Relaxed structures: Sn2PSe2

A uniaxial stress strained Sn2PSe2 along [11-20]. Positive strain is tensile. Indices refer to the conventional cell of the ordered crystal (R-3m). The atoms and the rest of the lattice relaxed, so that the only stress is the imposed one.

Sn2PSe2 (R-3m), relaxed in r2SCAN+D3(BJ) (VASP):
{"group": "R-3m", "cell": {"a": 3.868, "c": 28.109}, "sites": [["P", "3a", 0, 0, 0], ["Se", "6c", 0, 0, 0.2209], ["Sn", "6c", 0, 0, 0.3909]]}

Sn2PSe2 (R-3m), -1.6% uniaxial strain along [11-20], relaxed in r2SCAN+D3(BJ) (VASP):
{"group": "C2/m", "cell": {"a": 6.723, "b": 3.806, "c": 9.693, "beta": 103.62}, "sites": [["P", "2a", 0, 0, 0], ["Se", "4i", 0.2199, 0, 0.6629], ["Sn", "4i", 0.1085, 0.5, 0.8276]]}

Sn2PSe2 (R-3m), -1.6% uniaxial strain along [11-20], relaxed in rev-vdW-DF2 (VASP):
{"group": "C2/m", "cell": {"a": 6.791, "b": 3.846, "c": 9.623, "beta": 103.98}, "sites": [["P", "2a", 0, 0, 0], ["Se", "4i", 0.2169, 0, 0.6556], ["Sn", "4i", 0.1072, 0.5, 0.8246]]}

Sn2PSe2 (R-3m), -0.8% uniaxial strain along [11-20], relaxed in r2SCAN+D3(BJ) (VASP):
{"group": "C2/m", "cell": {"a": 6.711, "b": 3.837, "c": 9.662, "beta": 103.5}, "sites": [["P", "2a", 0, 0, 0], ["Se", "4i", 0.2205, 0, 0.6629], ["Sn", "4i", 0.1089, 0.5, 0.8275]]}

Sn2PSe2 (R-3m), -0.8% uniaxial strain along [11-20], relaxed in rev-vdW-DF2 (VASP):
{"group": "C2/m", "cell": {"a": 6.78, "b": 3.877, "c": 9.588, "beta": 103.84}, "sites": [["P", "2a", 0, 0, 0], ["Se", "4i", 0.2176, 0, 0.6554], ["Sn", "4i", 0.1076, 0.5, 0.8245]]}

Sn2PSe2 (R-3m), +0.8% uniaxial strain along [11-20], relaxed in r2SCAN+D3(BJ) (VASP):
{"group": "C2/m", "cell": {"a": 6.686, "b": 3.899, "c": 9.6, "beta": 103.29}, "sites": [["P", "2a", 0, 0, 0], ["Se", "4i", 0.2216, 0, 0.6627], ["Sn", "4i", 0.1095, 0.5, 0.8273]]}

Sn2PSe2 (R-3m), +0.8% uniaxial strain along [11-20], relaxed in rev-vdW-DF2 (VASP):
{"group": "C2/m", "cell": {"a": 6.758, "b": 3.939, "c": 9.51, "beta": 103.54}, "sites": [["P", "2a", 0, 0, 0], ["Se", "4i", 0.2189, 0, 0.655], ["Sn", "4i", 0.1084, 0.5, 0.8241]]}

Sn2PSe2 (R-3m), +1.6% uniaxial strain along [11-20], relaxed in r2SCAN+D3(BJ) (VASP):
{"group": "C2/m", "cell": {"a": 6.674, "b": 3.93, "c": 9.57, "beta": 103.2}, "sites": [["P", "2a", 0, 0, 0], ["Se", "4i", 0.2221, 0, 0.6628], ["Sn", "4i", 0.1099, 0.5, 0.8272]]}

Sn2PSe2 (R-3m), +1.6% uniaxial strain along [11-20], relaxed in rev-vdW-DF2 (VASP):
{"group": "C2/m", "cell": {"a": 6.746, "b": 3.971, "c": 9.47, "beta": 103.43}, "sites": [["P", "2a", 0, 0, 0], ["Se", "4i", 0.2193, 0, 0.6546], ["Sn", "4i", 0.1087, 0.5, 0.8239]]}

Sn2PSe2 (R-3m), +1.6% uniaxial strain along [11-20], other dimensions held, relaxed in r2SCAN+D3(BJ) (VASP):
{"group": "C2/m", "cell": {"a": 6.699, "b": 3.93, "c": 9.632, "beta": 103.41}, "sites": [["P", "2a", 0, 0, 0], ["Se", "4i", 0.2212, 0, 0.6646], ["Sn", "4i", 0.1094, 0.5, 0.828]]}

Sn2PSe2 (R-3m), +1.6% uniaxial strain along [11-20], other dimensions held, relaxed in rev-vdW-DF2 (VASP):
{"group": "C2/m", "cell": {"a": 6.769, "b": 3.971, "c": 9.549, "beta": 103.67}, "sites": [["P", "2a", 0, 0, 0], ["Se", "4i", 0.2183, 0, 0.657], ["Sn", "4i", 0.108, 0.5, 0.8249]]}
